Relaxed structures from a DFT study of a free-standing (100) film of 6 cation layers cut from polar orthorhombic (Pca21) HfO2; polar axis c, with 2 × (O added as a peroxide) on each face per 25 Å² cell

They can include metastable forms, forms that only their symmetry keeps from distorting, and reference structures, such as a clean host or a free molecule. Many lattices were held, and may come from another functional. Learned potentials proposed many of the starting structures, and made any amorphous part.

A film (12 Hf and 28 O atoms), relaxed in r2SCAN+rVV10:
40
Lattice="5.0147 0 0 0 5.0381 0 0 0 30.9" pbc="T T F"
O 0.494 4.402 7.001
O 2.999 2.865 7.728
O 1.92 1.829 7.855
O 4.878 0.152 8.054
Hf 1.302 3.708 8.709
Hf 3.627 1.353 9.073
O 4.809 2.899 9.709
O 2.3 5.001 9.972
O 2.409 2.496 10.4
O 4.682 0.48 10.757
Hf 3.689 3.795 11.364
Hf 1.295 1.275 11.661
O 0.32 3.034 12.26
O 2.661 0.02 12.675
O 2.679 2.54 12.967
O 0.306 0.527 13.406
Hf 1.326 3.79 13.978
Hf 3.667 1.28 14.301
O 4.671 3.059 14.861
O 2.31 0.024 15.323
O 2.31 2.543 15.577
O 4.671 0.54 16.038
Hf 3.667 3.799 16.599
Hf 1.327 1.271 16.922
O 0.307 3.046 17.494
O 2.68 0.021 17.933
O 2.662 2.539 18.224
O 0.321 0.515 18.64
Hf 1.297 3.794 19.239
Hf 3.69 1.276 19.535
O 4.684 2.999 20.143
O 2.411 5.015 20.499
O 2.303 2.483 20.928
O 4.811 0.381 21.19
Hf 3.63 3.873 21.827
Hf 1.304 1.19 22.19
O 4.881 2.673 22.846
O 1.923 4.35 23.045
O 3.002 0.348 23.171
O 0.504 1.891 23.899

A film (12 Hf and 28 O atoms), relaxed in r2SCAN+rVV10:
40
Lattice="5.0147 0 0 0 5.0381 0 0 0 30.9" pbc="T T F"
O 0.519 4.402 6.99
O 3.021 2.863 7.719
O 1.941 1.827 7.845
O 4.898 0.149 8.042
Hf 1.322 3.705 8.698
Hf 3.647 1.35 9.063
O 4.832 2.894 9.701
O 2.321 4.998 9.96
O 2.431 2.492 10.393
O 4.704 0.472 10.743
Hf 3.71 3.791 11.356
Hf 1.312 1.27 11.65
O 0.334 3.023 12.256
O 2.679 0.017 12.662
O 2.695 2.538 12.965
O 0.321 0.511 13.387
Hf 1.346 3.785 13.974
Hf 3.684 1.27 14.288
O 4.705 3.034 14.867
O 2.338 0.013 15.311
O 2.344 2.532 15.59
O 4.708 0.507 15.996
Hf 3.713 3.792 16.601
Hf 1.329 1.255 16.913
O 0.314 2.973 17.513
O 2.674 0.014 17.922
O 2.706 2.548 18.234
O 0.23 0.364 18.551
Hf 1.364 3.812 19.233
Hf 3.711 1.265 19.516
O 0.098 2.585 20.19
O 2.197 0.24 20.484
O 2.53 2.772 20.934
O 4.641 0.239 21.163
Hf 1.08 1.51 21.805
Hf 3.363 4.165 22.209
O 4.889 2.793 22.821
O 2.647 0.942 23.109
O 1.577 4.925 23.111
O 4.105 3.381 23.91
